Relaxed crystal structures

CoZn3 (Pm-3m), relaxed in r2SCAN+rVV10:
{"group": "Pm-3m", "cell": {"a": 3.685}, "sites": [["Co", "1a", 0, 0, 0], ["Zn", "3c", 0, 0.5, 0.5]]}

CoZn3 (I4/mmm), relaxed in r2SCAN+rVV10:
{"group": "I4/mmm", "cell": {"a": 3.568, "c": 7.884}, "sites": [["Co", "2a", 0, 0, 0], ["Zn", "2b", 0, 0, 0.5], ["Zn", "4d", 0, 0.5, 0.25]]}

CoCd3 (I4/mmm), relaxed in r2SCAN+rVV10:
{"group": "I4/mmm", "cell": {"a": 4.101, "c": 8.503}, "sites": [["Co", "2a", 0, 0, 0], ["Cd", "2b", 0, 0, 0.5], ["Cd", "4d", 0, 0.5, 0.25]]}

CoZn3 (P63/mmc), relaxed in r2SCAN+rVV10:
{"group": "P6_3/mmc", "cell": {"a": 5.249, "c": 4.233}, "sites": [["Co", "2c", "1/3", "2/3", 0.25], ["Zn", "6h", 0.83, 0.66, 0.25]]}

CoZn3 (I4/mmm), relaxed in r2SCAN+rVV10:
{"group": "I4/mmm", "cell": {"a": 3.72, "c": 14.419}, "sites": [["Co", "4e", 0, 0, 0.1189], ["Zn", "4c", 0, 0.5, 0], ["Zn", "4d", 0, 0.5, 0.25], ["Zn", "4e", 0, 0, 0.3722]]}
